Relaxed point defects in SeAs2Li8 (R-3m)

Each is one defect in a periodic cell, named by the atoms that it adds and removes. Nearby atoms may have rearranged, and its site needn't be the most stable one. Unless it was free, the lattice is the bulk crystal's, which may come from another functional.

As in place of one Li atom (As15Li55Se7, charge -4), loosely relaxed in r2SCAN+rVV10:
77
Lattice="-10.7684 -3.7303 0 -8.6147 7.4606 0 -2.1537 -1.2434 -11.2491" pbc="T T T"
Se -6.426 -1.261 -11.23
Se -12.916 2.531 -11.229
Se -10.775 6.211 -11.159
Se -10.79 -1.215 -11.137
Li -17.229 -0.002 -10.389
Li -15.212 3.672 -10.351
Li -4.306 0.134 -10.313
Li -10.649 3.647 -10.322
Li -10.894 -3.799 -10.176
Li -8.457 -0.112 -10.16
Li -12.918 0.191 -10.159
Li -17.399 2.336 -8.851
Li -15.156 -1.024 -8.82
Li -8.395 2.422 -8.826
Li -10.768 -1.254 -8.678
Li -5.763 -1.583 -8.42
Li -12.976 3.284 -8.43
Li -11.379 5.803 -8.376
Li -12.905 -2.377 -7.926
As -4.28 0.454 -7.877
Li -10.685 1.147 -7.89
As -10.403 3.445 -7.867
As -15.499 3.55 -7.884
Li -8.742 -2.517 -7.814
As -17.227 0.006 -7.595
Li -15.03 1.26 -7.562
Li -8.658 5 -7.553
As -10.881 -3.717 -7.496
As -8.589 -0.102 -7.476
As -12.854 0.065 -7.486
Li -6.476 1.209 -7.539
As -12.924 5.004 -6.371
Li -14.969 -1.277 -6.331
Li -8.705 2.395 -6.312
Li -17.266 2.555 -6.337
Li -6.785 -1.738 -6.157
Li -10.792 -1.231 -6.19
Li -12.301 2.453 -6.175
Li -2.425 -0.656 -6.127
Li -4.813 -0.209 -5.354
Li -14.612 3.408 -5.405
Li -10.746 4.307 -5.388
Li -13.003 0.069 -4.951
Li -6.458 3.714 -5.042
Li -10.767 -3.81 -4.925
Li -8.534 0.035 -4.918
Li -12.927 4.978 -3.988
Li -10.75 1.276 -3.764
Li -12.949 -2.482 -3.734
Li -8.605 -2.511 -3.744
As -17.246 2.467 -3.668
As -4.308 2.503 -3.673
As -10.764 -1.236 -3.582
As -8.584 2.482 -3.629
Li -8.61 4.955 -3.564
As -6.548 -1.181 -3.495
Li -15.086 1.248 -3.55
Li -6.444 1.25 -3.524
As -12.923 2.404 -3.547
As -10.676 6.268 -3.503
Li -4.266 -0.091 -2.55
Li -15.051 3.786 -2.624
Li -10.831 3.763 -2.563
Li -12.868 0.007 -2.466
Li -6.443 3.72 -2.522
Li -10.784 -3.682 -2.4
Li -8.653 -0.007 -2.402
Li -4.273 2.432 -0.985
Li -17.259 2.488 -0.978
Li -12.916 2.495 -0.958
Li -10.771 -1.224 -0.851
Li -6.49 -1.225 -0.891
Li -8.628 2.498 -0.925
Li -10.732 6.231 -0.87
Se -15.178 3.696 -0.097
Se -6.385 3.65 -0.073
Se -12.902 0.077 -0.031

As in place of one Li atom (As15Li55Se7, charge -1, atomic moments summing to 0.5 μB), loosely relaxed in r2SCAN+rVV10:
77
Lattice="-10.7684 -3.7303 0 -8.6147 7.4606 0 -2.1537 -1.2434 -11.2491" pbc="T T T"
Se -12.878 -4.951 -11.172
Se -6.53 -1.233 -11.201
Se -12.949 2.424 -11.213
Li -10.756 -3.733 -10.348
Li -17.194 -0.029 -10.348
Li -12.923 0.026 -10.298
Li -8.625 0 -10.264
Li -4.293 0.045 -10.344
Li -15.154 3.676 -10.287
Li -10.712 3.697 -10.346
Li -10.921 -1.375 -8.811
Li -14.929 -1.325 -8.803
Li -6.294 -1.307 -8.771
Li -17.401 2.376 -8.828
Li -8.611 2.628 -8.832
Li -12.897 2.66 -8.784
Li -10.743 6.221 -8.627
Li -8.524 -2.476 -7.779
Li -10.779 1.159 -7.82
As -10.738 3.58 -7.767
As -10.627 -3.677 -7.739
As -4.4 0.067 -7.712
Li -15.057 1.255 -7.723
Li -6.506 1.295 -7.708
As -12.932 -0.087 -7.588
As -8.602 -0.007 -7.602
As -17.261 0.05 -7.622
As -14.98 3.752 -7.58
Li -8.778 5.066 -7.191
Li -12.904 -2.71 -7.057
Li -12.689 5.066 -7.11
Li -8.679 2.39 -6.36
Li -15.162 -1.158 -6.34
Li -10.663 -1.196 -6.349
Li -6.535 -1.219 -6.328
Li -12.896 2.344 -6.334
Li -17.126 2.562 -6.347
As -10.877 6.343 -5.293
Li -10.7 -3.66 -5.161
Li -10.794 3.725 -5.2
Li -4.494 0.145 -5.136
Li -6.549 3.768 -5.052
Li -12.92 -0.103 -5.033
Li -8.599 0.009 -5.019
Li -14.991 3.765 -5.031
Li -12.928 -2.633 -3.816
Li -8.601 -2.487 -3.771
Li -15.082 1.244 -3.809
Li -10.793 1.238 -3.819
Li -12.815 5.05 -3.818
Li -8.711 5.032 -3.755
As -10.774 -1.264 -3.713
As -6.452 -1.218 -3.697
Li -6.498 1.279 -3.694
As -17.259 2.495 -3.717
As -12.921 2.507 -3.723
As -8.657 2.52 -3.725
As -4.317 2.477 -3.707
As -10.763 6.215 -2.871
Li -12.92 -0.041 -2.535
Li -8.652 0.004 -2.516
Li -15.039 3.746 -2.537
Li -6.474 3.776 -2.541
Li -10.736 -3.663 -2.411
Li -4.349 0.035 -2.425
Li -10.805 3.669 -2.448
Li -6.48 -1.242 -0.95
Li -17.228 2.487 -0.954
Li -12.93 2.474 -0.976
Li -8.615 2.494 -0.958
Li -4.317 2.489 -0.962
Li -10.767 -1.233 -0.93
Li -10.786 6.214 -0.432
Se -12.916 0.004 -0.052
Se -15.073 3.707 -0.062
Se -6.439 3.721 -0.069
Se -8.625 0.02 -0.044

As in place of one Li atom (As15Li55Se7, charge -3, atomic moments summing to 0.5 μB), loosely relaxed in r2SCAN+rVV10:
77
Lattice="-10.7684 -3.7303 0 -8.6147 7.4606 0 -2.1537 -1.2434 -11.2491" pbc="T T T"
Se -6.42 -1.263 -11.214
Se -10.787 -1.212 -11.15
Se -12.909 2.545 -11.217
Se -10.792 6.192 -11.185
Li -17.208 0.002 -10.356
Li -4.295 0.163 -10.329
Li -15.166 3.699 -10.309
Li -10.611 3.651 -10.322
Li -10.891 -3.784 -10.175
Li -8.459 -0.053 -10.2
Li -12.889 0.17 -10.184
Li -15.088 -1.03 -8.809
Li -17.342 2.366 -8.804
Li -8.411 2.44 -8.791
Li -10.704 -1.164 -8.698
Li -12.901 3.076 -8.575
Li -11.58 5.723 -8.569
Li -5.912 -1.418 -8.449
Li -12.814 -2.381 -7.949
As -4.184 0.432 -7.862
Li -8.653 -2.473 -7.843
As -10.422 3.537 -7.802
Li -10.652 1.211 -7.674
As -15.386 3.552 -7.726
As -17.197 0.024 -7.589
Li -8.634 5.048 -7.61
As -10.755 -3.668 -7.523
As -8.527 -0.053 -7.498
As -12.822 0.076 -7.498
Li -15.017 1.226 -7.488
Li -6.396 1.246 -7.515
As -13.185 4.914 -6.501
Li -14.891 -1.305 -6.316
Li -2.26 -0.861 -6.329
Li -17.282 2.537 -6.285
Li -8.623 2.497 -6.285
Li -10.751 -1.255 -6.211
Li -12.633 2.433 -6.197
Li -6.858 -1.626 -6.083
Li -4.664 -0.249 -5.353
Li -10.942 4.089 -5.323
Li -14.88 3.472 -5.136
Li -10.752 -3.741 -4.953
Li -6.36 3.697 -5.03
Li -12.969 0.041 -4.94
Li -8.578 0.062 -4.915
Li -13.003 4.952 -4.016
Li -12.969 -2.51 -3.81
Li -10.767 1.279 -3.784
Li -8.632 4.94 -3.778
Li -8.627 -2.507 -3.666
As -4.31 2.498 -3.668
As -10.782 -1.245 -3.606
Li -6.442 1.236 -3.573
As -12.935 2.423 -3.552
As -17.244 2.468 -3.647
As -8.592 2.471 -3.628
As -10.743 6.226 -3.643
As -6.555 -1.205 -3.488
Li -15.084 1.229 -3.502
Li -4.282 -0.094 -2.555
Li -10.809 3.766 -2.56
Li -12.862 -0.008 -2.466
Li -6.5 3.729 -2.509
Li -15.048 3.793 -2.52
Li -10.817 -3.749 -2.434
Li -8.654 0.008 -2.405
Li -4.274 2.449 -0.986
Li -10.769 -1.239 -0.872
Li -6.496 -1.213 -0.867
Li -17.25 2.495 -0.949
Li -12.899 2.499 -0.939
Li -8.616 2.496 -0.919
Li -10.756 6.222 -0.905
Se -6.379 3.668 -0.051
Se -12.894 0.085 -0.031
Se -15.143 3.719 -0.03

Li in place of one Se atom (As14Li57Se6, charge -1, atomic moments summing to 0.5 μB), relaxed in r2SCAN+rVV10:
77
Lattice="-10.7684 -3.7303 0 -8.6147 7.4606 0 -2.1537 -1.2434 -11.2491" pbc="T T T"
Se -6.459 -1.256 -11.24
Se -15.118 -1.239 -11.241
Se -12.972 2.363 -11.236
Se -8.588 2.455 -11.243
Li -10.746 -3.671 -10.329
Li -12.932 -0.058 -10.307
Li -17.267 0.014 -10.322
Li -8.598 0.012 -10.337
Li -10.823 3.586 -10.276
Li -15.068 3.711 -10.287
Li -4.439 0.093 -10.128
Li -6.525 -1.252 -8.757
Li -15.128 -1.156 -8.754
Li -10.724 -1.208 -8.783
Li -12.956 2.395 -8.754
Li -17.221 2.482 -8.782
Li -8.629 2.459 -8.765
Li -10.753 6.183 -8.723
Li -12.941 -2.52 -7.851
Li -12.899 4.982 -7.829
As -10.758 -3.725 -7.573
As -17.239 0.006 -7.578
As -12.938 -0.023 -7.589
As -8.613 -0.006 -7.601
As -15.071 3.729 -7.588
Li -8.632 4.974 -7.59
Li -8.617 -2.488 -7.492
As -4.346 0.013 -7.5
Li -6.47 1.249 -7.507
As -10.769 3.689 -7.54
Li -15.076 1.248 -7.415
Li -10.779 1.221 -7.45
Li -10.859 -1.318 -6.274
Li -17.244 2.485 -6.288
Li -10.84 6.257 -6.256
Li -15.046 -1.307 -6.241
Li -6.379 -1.263 -6.248
Li -8.622 2.477 -6.247
Li -12.876 2.58 -6.234
Li -10.767 -3.814 -5.012
Li -8.632 -0.07 -5.022
Li -12.926 -0.002 -5
Li -15.111 3.719 -4.995
Li -10.663 3.815 -4.967
Li -6.52 3.793 -4.984
Li -4.294 0.006 -4.941
Li -6.462 1.242 -3.804
Li -10.759 1.251 -3.84
As -10.766 -1.212 -3.697
As -6.463 -1.247 -3.655
Li -15.072 1.231 -3.721
As -17.198 2.474 -3.711
As -12.928 2.479 -3.65
As -8.601 2.503 -3.653
Li -12.92 4.962 -3.732
As -10.787 6.211 -3.668
Li -12.904 -2.493 -3.616
Li -8.619 -2.49 -3.596
As -4.297 2.479 -3.646
Li -8.61 5.003 -3.318
Li -10.689 -3.685 -2.569
Li -12.903 0.036 -2.476
Li -4.344 0.014 -2.461
Li -8.591 0.06 -2.495
Li -10.808 3.605 -2.467
Li -15.055 3.726 -2.476
Li -6.402 3.673 -2.469
Li -10.704 -1.095 -0.965
Li -17.197 2.458 -0.988
Li -10.928 6 -0.993
Li -6.473 -1.247 -0.934
Li -12.958 2.459 -0.907
Li -8.6 2.507 -0.935
Li -4.285 2.474 -0.92
Li -0.207 -0.021 -0.033
Se -8.571 0.07 -0.01
Se -15.049 3.74 -0.005

Li in place of one Se atom (As14Li57Se6, charge -2, atomic moments summing to 0.7 μB), relaxed in r2SCAN+rVV10:
77
Lattice="-10.7684 -3.7303 0 -8.6147 7.4606 0 -2.1537 -1.2434 -11.2491" pbc="T T T"
Se -15.136 -1.196 -11.246
Se -12.942 2.411 -11.235
Se -8.568 2.43 -11.242
Se -17.16 2.502 -11.241
Li -10.701 -3.71 -10.287
Li -17.262 0.023 -10.311
Li -12.942 -0.038 -10.314
Li -8.624 -0.009 -10.344
Li -4.405 0.028 -10.277
Li -10.769 3.626 -10.278
Li -15.041 3.733 -10.308
Li -15.128 -1.194 -8.772
Li -10.728 -1.219 -8.782
Li -6.518 -1.239 -8.775
Li -12.927 2.415 -8.754
Li -8.635 2.43 -8.77
Li -17.176 2.512 -8.772
Li -10.77 6.189 -8.742
Li -12.932 -2.523 -7.832
Li -12.895 4.984 -7.771
Li -8.639 4.986 -7.765
As -17.241 0.011 -7.582
As -12.942 -0.026 -7.594
As -8.607 -0.002 -7.616
As -15.06 3.737 -7.585
As -10.738 -3.71 -7.547
As -4.345 0.019 -7.541
Li -6.472 1.251 -7.513
As -10.766 3.688 -7.548
Li -8.604 -2.478 -7.448
Li -10.777 1.216 -7.412
Li -15.075 1.25 -7.414
Li -15.059 -1.301 -6.252
Li -10.852 -1.314 -6.264
Li -17.294 2.478 -6.269
Li -10.803 6.222 -6.269
Li -6.372 -1.25 -6.247
Li -8.629 2.506 -6.246
Li -12.879 2.553 -6.214
Li -10.804 -3.768 -4.983
Li -12.923 -0.053 -4.994
Li -8.65 -0.064 -5.034
Li -4.236 0.018 -4.965
Li -15.137 3.712 -4.998
Li -10.676 3.802 -4.976
Li -6.512 3.787 -4.984
Li -10.771 1.26 -3.856
Li -6.471 1.229 -3.829
Li -12.941 4.955 -3.786
As -6.486 -1.26 -3.663
As -10.779 -1.212 -3.695
Li -15.076 1.221 -3.729
As -17.2 2.459 -3.699
As -4.303 2.464 -3.652
As -10.81 6.186 -3.702
Li -8.645 -2.504 -3.591
As -12.943 2.479 -3.629
As -8.605 2.502 -3.647
Li -12.9 -2.516 -3.389
Li -8.618 5.004 -3.362
Li -10.72 -3.694 -2.509
Li -8.632 0.043 -2.492
Li -4.392 -0.034 -2.471
Li -12.904 0.062 -2.47
Li -15.054 3.72 -2.47
Li -10.824 3.676 -2.463
Li -6.412 3.667 -2.467
Li -10.783 -1.162 -0.957
Li -17.15 2.445 -0.957
Li -10.869 6.175 -0.978
Li -6.517 -1.259 -0.933
Li -12.934 2.488 -0.9
Li -8.609 2.509 -0.933
Li -4.284 2.452 -0.928
Se -4.398 -0.029 -0.002
Se -8.613 0.062 -0.01
Li -8.65 7.435 -0.004

Li in place of one As atom (As13Li57Se7, charge -2, atomic moments summing to 0.6 μB), relaxed in r2SCAN+rVV10:
77
Lattice="-10.7684 -3.7303 0 -8.6147 7.4606 0 -2.1537 -1.2434 -11.2491" pbc="T T T"
Se -12.887 -4.955 -11.233
Se -10.779 -1.226 -11.237
Se -6.517 -1.238 -11.209
Se -12.935 2.441 -11.221
Se -8.602 2.486 -11.246
Li -10.755 -3.714 -10.324
Li -17.21 -0.006 -10.309
Li -12.928 0.014 -10.282
Li -8.623 0.004 -10.258
Li -4.322 -0.004 -10.338
Li -15.089 3.727 -10.308
Li -10.771 3.725 -10.339
Li -15.026 -1.308 -8.768
Li -10.836 -1.289 -8.759
Li -6.408 -1.236 -8.752
Li -17.308 2.47 -8.773
Li -12.906 2.562 -8.771
Li -8.62 2.562 -8.762
Li -10.754 6.235 -8.783
As -10.714 -3.701 -7.687
As -4.345 0.029 -7.682
As -10.769 3.707 -7.671
Li -8.602 -2.476 -7.59
As -17.233 0.025 -7.593
As -12.927 -0.006 -7.59
As -8.617 0.017 -7.56
Li -10.777 1.25 -7.573
Li -15.071 1.252 -7.631
As -15.059 3.739 -7.58
Li -6.457 1.264 -7.512
Li -12.885 5.008 -7.299
Li -8.653 5.01 -7.262
Li -12.914 -2.531 -7.222
Li -12.929 2.449 -6.264
Li -17.215 2.497 -6.257
Li -10.777 6.228 -6.303
Li -15.072 -1.229 -6.247
Li -10.745 -1.237 -6.247
Li -6.486 -1.226 -6.235
Li -8.623 2.458 -6.246
Li -10.74 -3.687 -5.102
Li -4.347 0.062 -5.096
Li -10.773 3.666 -5.08
Li -12.908 -0.025 -5.001
Li -8.619 0.003 -4.977
Li -15.082 3.706 -4.997
Li -6.455 3.717 -4.999
Li -12.928 -2.464 -3.832
Li -12.953 4.948 -3.809
Li -8.585 4.961 -3.807
Li -10.776 6.227 -3.776
Li -8.625 -2.496 -3.737
Li -15.067 1.229 -3.671
Li -10.762 1.235 -3.721
Li -6.469 1.226 -3.728
As -12.918 2.441 -3.678
As -8.613 2.459 -3.653
As -10.758 -1.222 -3.645
As -6.492 -1.248 -3.635
As -17.196 2.488 -3.648
As -4.341 2.491 -3.645
Li -10.727 -3.707 -2.464
Li -12.91 -0.054 -2.49
Li -8.617 -0.004 -2.468
Li -4.367 0.007 -2.458
Li -10.768 3.677 -2.461
Li -6.483 3.734 -2.484
Li -15.055 3.751 -2.485
Li -12.91 2.481 -0.96
Li -10.771 -1.245 -0.931
Li -6.468 -1.239 -0.929
Li -17.226 2.487 -0.938
Li -8.621 2.489 -0.935
Li -4.317 2.467 -0.944
Li -10.783 6.213 -0.873
Se -12.924 0.004 -0.008
Se -15.062 3.717 -0.008

Li in place of one As atom (As13Li57Se7, charge -4), relaxed in r2SCAN+rVV10:
77
Lattice="-10.7684 -3.7303 0 -8.6147 7.4606 0 -2.1537 -1.2434 -11.2491" pbc="T T T"
Se -12.877 -4.952 -11.235
Se -10.789 -1.213 -11.239
Se -6.518 -1.25 -11.224
Se -17.218 2.479 -11.246
Se -12.95 2.456 -11.232
Se -8.589 2.482 -11.242
Li -10.753 -3.693 -10.307
Li -17.204 0.01 -10.284
Li -12.939 0.026 -10.265
Li -4.324 0.007 -10.323
Li -15.095 3.735 -10.279
Li -10.768 3.724 -10.324
Li -8.622 0.011 -10.244
Li -15.051 -1.263 -8.768
Li -12.898 2.548 -8.754
Li -10.739 6.243 -8.763
Li -10.813 -1.242 -8.748
Li -6.421 -1.22 -8.737
Li -17.283 2.504 -8.747
Li -8.629 2.56 -8.736
As -10.723 -3.66 -7.723
As -4.349 0.067 -7.725
As -10.762 3.739 -7.716
As -12.938 0.028 -7.618
As -8.607 0.039 -7.588
As -17.213 0.061 -7.619
As -15.064 3.773 -7.596
Li -8.608 -2.463 -7.495
Li -15.064 1.279 -7.519
Li -10.773 1.279 -7.418
Li -6.46 1.286 -7.43
Li -12.916 -2.527 -7.235
Li -12.867 5.042 -7.225
Li -8.659 5.032 -7.193
Li -15.059 -1.223 -6.228
Li -10.743 -1.227 -6.226
Li -6.462 -1.233 -6.183
Li -17.246 2.462 -6.205
Li -12.893 2.48 -6.222
Li -8.681 2.479 -6.184
Li -10.773 6.184 -6.238
Li -10.726 -3.69 -5.138
Li -4.344 0.046 -5.144
Li -10.785 3.658 -5.127
Li -12.865 0.017 -5.046
Li -8.648 0.006 -5.014
Li -15.103 3.677 -5.025
Li -6.477 3.677 -5.035
Li -12.911 -2.49 -3.862
Li -12.991 4.926 -3.901
Li -8.552 4.966 -3.879
Li -8.632 -2.519 -3.794
Li -15.062 1.187 -3.783
Li -10.756 1.243 -3.841
Li -6.486 1.197 -3.754
Li -10.771 6.186 -3.825
As -10.759 -1.241 -3.65
As -12.929 2.415 -3.651
As -6.53 -1.274 -3.566
As -4.339 2.437 -3.636
As -17.144 2.459 -3.602
As -8.616 2.461 -3.59
Li -10.704 -3.763 -2.486
Li -12.919 -0.062 -2.518
Li -4.385 -0.058 -2.497
Li -8.658 -0.023 -2.481
Li -15.051 3.719 -2.493
Li -10.756 3.683 -2.477
Li -6.471 3.749 -2.492
Li -10.774 -1.269 -0.961
Li -4.317 2.445 -0.97
Li -12.916 2.467 -0.977
Li -6.49 -1.252 -0.935
Li -17.202 2.478 -0.943
Li -8.621 2.496 -0.941
Li -10.767 6.231 -0.902
Se -12.92 -0.005 -0.03

Li in place of one As atom (As13Li57Se7, charge -1, atomic moments summing to 0.3 μB), loosely relaxed in r2SCAN+rVV10:
77
Lattice="-10.7684 -3.7303 0 -8.6147 7.4606 0 -2.1537 -1.2434 -11.2491" pbc="T T T"
Se -10.78 -1.224 -11.242
Se -6.512 -1.242 -11.212
Se -21.508 2.496 -11.237
Se -12.936 2.457 -11.207
Li -10.76 -3.718 -10.325
Li -17.212 -0.01 -10.317
Li -12.926 0.015 -10.285
Li -8.618 0.007 -10.268
Li -4.318 -0.003 -10.337
Li -15.093 3.726 -10.305
Li -10.762 3.726 -10.332
Li -15.039 -1.3 -8.775
Li -10.817 -1.274 -8.769
Li -6.404 -1.242 -8.756
Li -17.3 2.468 -8.781
Li -12.904 2.574 -8.757
Li -8.614 2.557 -8.768
Li -10.759 6.222 -8.784
As -10.723 -3.706 -7.671
As -4.334 0.02 -7.662
Li -8.602 -2.475 -7.618
As -17.225 0.017 -7.592
As -12.921 -0.009 -7.58
As -8.614 0.013 -7.563
Li -15.066 1.249 -7.644
Li -10.773 1.255 -7.582
As -15.061 3.737 -7.572
As -10.763 3.719 -7.648
Li -6.459 1.261 -7.543
Li -12.913 -2.516 -7.322
Li -12.892 5.003 -7.31
Li -8.636 5.006 -7.32
Li -15.073 -1.224 -6.265
Li -10.743 -1.235 -6.267
Li -6.512 -1.239 -6.251
Li -12.938 2.443 -6.26
Li -17.187 2.5 -6.279
Li -8.62 2.466 -6.259
Li -10.776 6.229 -6.317
Li -10.7 -3.703 -5.089
Li -4.387 0.039 -5.075
Li -10.778 3.649 -5.06
Li -12.909 -0.031 -4.996
Li -8.628 -0.005 -4.982
Li -15.087 3.704 -4.993
Li -6.447 3.75 -5.006
Li -12.931 -2.484 -3.813
Li -12.992 4.965 -3.786
Li -8.557 4.981 -3.773
Li -8.62 -2.491 -3.728
As -10.763 -1.238 -3.664
Li -15.047 1.233 -3.671
Li -10.765 1.225 -3.714
Li -6.488 1.261 -3.733
As -17.176 2.491 -3.661
As -12.91 2.462 -3.666
As -8.626 2.482 -3.66
As -4.333 2.49 -3.662
Li -10.781 6.21 -3.726
As -6.512 -1.225 -3.647
Li -10.69 -3.697 -2.457
Li -12.911 -0.065 -2.483
Li -8.623 -0.008 -2.465
Li -15.064 3.743 -2.478
Li -6.468 3.732 -2.48
Li -4.417 0.025 -2.446
Li -10.776 3.631 -2.435
Li -10.773 -1.246 -0.92
Li -6.484 -1.239 -0.914
Li -17.214 2.48 -0.925
Li -12.92 2.476 -0.939
Li -8.62 2.497 -0.92
Li -4.308 2.469 -0.93
Li -10.786 6.215 -0.848
Se -12.921 -0.002 -0.007
Se -15.064 3.724 -0.007
Se -6.45 3.729 -0.003

Li in place of one As atom (As13Li57Se7, charge -3, atomic moments summing to 0.3 μB), relaxed in r2SCAN+rVV10:
77
Lattice="-10.7684 -3.7303 0 -8.6147 7.4606 0 -2.1537 -1.2434 -11.2491" pbc="T T T"
Se -12.875 -4.952 -11.237
Se -10.792 -1.213 -11.232
Se -6.518 -1.241 -11.217
Se -12.943 2.449 -11.23
Se -8.59 2.487 -11.241
Li -10.752 -3.701 -10.317
Li -17.205 -0.003 -10.296
Li -12.936 0.023 -10.279
Li -4.32 0 -10.335
Li -15.097 3.735 -10.296
Li -10.77 3.729 -10.334
Li -8.62 0.007 -10.243
Li -15.027 -1.297 -8.771
Li -10.827 -1.271 -8.75
Li -17.313 2.491 -8.762
Li -12.903 2.581 -8.767
Li -10.754 6.238 -8.773
Li -6.402 -1.246 -8.74
Li -8.627 2.569 -8.746
As -10.716 -3.685 -7.712
As -4.349 0.053 -7.715
As -10.773 3.718 -7.696
As -17.23 0.035 -7.595
As -12.939 0.01 -7.605
As -8.623 0.033 -7.565
Li -15.075 1.268 -7.609
As -15.066 3.75 -7.591
Li -8.608 -2.47 -7.531
Li -10.78 1.266 -7.496
Li -6.459 1.271 -7.494
Li -12.912 -2.532 -7.21
Li -12.872 5.032 -7.219
Li -8.663 5.026 -7.214
Li -12.918 2.475 -6.252
Li -10.78 6.199 -6.266
Li -6.463 -1.251 -6.2
Li -15.063 -1.223 -6.243
Li -10.721 -1.228 -6.236
Li -17.244 2.502 -6.233
Li -8.658 2.473 -6.211
Li -10.729 -3.665 -5.117
Li -4.323 0.036 -5.13
Li -10.818 3.688 -5.113
Li -12.879 -0.012 -5.021
Li -8.625 -0.012 -4.986
Li -15.093 3.681 -5.007
Li -6.464 3.71 -5.003
Li -12.987 4.93 -3.886
Li -8.568 4.975 -3.86
Li -12.908 -2.487 -3.824
Li -8.631 -2.511 -3.781
Li -10.75 1.243 -3.778
Li -10.776 6.202 -3.811
As -10.755 -1.219 -3.657
Li -15.056 1.196 -3.677
Li -6.471 1.209 -3.72
As -12.923 2.415 -3.674
As -6.526 -1.258 -3.586
As -17.155 2.467 -3.624
As -8.602 2.465 -3.614
As -4.337 2.457 -3.645
Li -10.715 -3.749 -2.479
Li -12.905 -0.064 -2.507
Li -8.635 -0.013 -2.471
Li -4.379 -0.047 -2.48
Li -10.761 3.687 -2.483
Li -6.489 3.739 -2.483
Li -15.056 3.754 -2.49
Li -10.772 -1.257 -0.955
Li -12.907 2.475 -0.977
Li -4.315 2.454 -0.963
Li -6.487 -1.24 -0.928
Li -17.211 2.485 -0.941
Li -8.619 2.492 -0.938
Li -10.772 6.227 -0.899
Se -12.922 0.005 -0.022
Se -15.056 3.712 -0.006
